Relaxed crystal structures

Ti2V2Co (I4/mmm), relaxed in r2SCAN:
{"group": "I4/mmm", "cell": {"a": 3.028, "c": 15.175}, "sites": [["Ti", "4e", 0, 0, 0.4024], ["V", "4e", 0, 0, 0.2071], ["Co", "2a", 0, 0, 0]]}

Sc4TiCo5 (P4/mmm), relaxed in r2SCAN:
{"group": "P4/mmm", "cell": {"a": 3.098, "c": 15.629}, "sites": [["Sc", "2g", 0, 0, 0.1973], ["Sc", "2g", 0, 0, 0.3989], ["Ti", "1a", 0, 0, 0], ["Co", "1d", 0.5, 0.5, 0.5], ["Co", "2h", 0.5, 0.5, 0.0885], ["Co", "2h", 0.5, 0.5, 0.2961]]}

Co2TiAl (Fm-3m), relaxed in r2SCAN:
{"group": "Fm-3m", "cell": {"a": 5.82}, "sites": [["Co", "8c", 0.25, 0.25, 0.25], ["Ti", "4a", 0, 0, 0], ["Al", "4b", 0.5, 0.5, 0.5]]}

Ti5TaCo4 (P4/mmm), relaxed in r2SCAN:
{"group": "P4/mmm", "cell": {"a": 2.986, "c": 15.916}, "sites": [["Ti", "1a", 0, 0, 0], ["Ti", "2g", 0, 0, 0.1879], ["Ti", "2g", 0, 0, 0.3766], ["Ta", "1d", 0.5, 0.5, 0.5], ["Co", "2h", 0.5, 0.5, 0.0937], ["Co", "2h", 0.5, 0.5, 0.282]]}

ZrTiCo2 (Fm-3m), relaxed in r2SCAN:
{"group": "Fm-3m", "cell": {"a": 6.213}, "sites": [["Co", "8c", 0.25, 0.25, 0.25], ["Ti", "4a", 0, 0, 0], ["Zr", "4b", 0.5, 0.5, 0.5]]}

ScTiCo2 (Fm-3m), relaxed in r2SCAN:
{"group": "Fm-3m", "cell": {"a": 6.123}, "sites": [["Co", "8c", 0.25, 0.25, 0.25], ["Ti", "4a", 0, 0, 0], ["Sc", "4b", 0.5, 0.5, 0.5]]}

Ti6Co7Al16 (Fm-3m), relaxed in r2SCAN:
{"group": "Fm-3m", "cell": {"a": 11.686}, "sites": [["Ti", "24e", 0.3094, 0, 0], ["Co", "4a", 0, 0, 0], ["Co", "24d", 0, 0.25, 0.25], ["Al", "32f", 0.1186, 0.1186, 0.1186], ["Al", "32f", 0.338, 0.338, 0.338]]}

Ti6Co7Al17 (Fm-3m), relaxed in r2SCAN:
{"group": "Fm-3m", "cell": {"a": 11.77}, "sites": [["Ti", "24e", 0.2859, 0, 0], ["Co", "4a", 0, 0, 0], ["Co", "24d", 0, 0.25, 0.25], ["Al", "32f", 0.1205, 0.1205, 0.1205], ["Al", "32f", 0.3434, 0.3434, 0.3434], ["Al", "4b", 0.5, 0.5, 0.5]]}
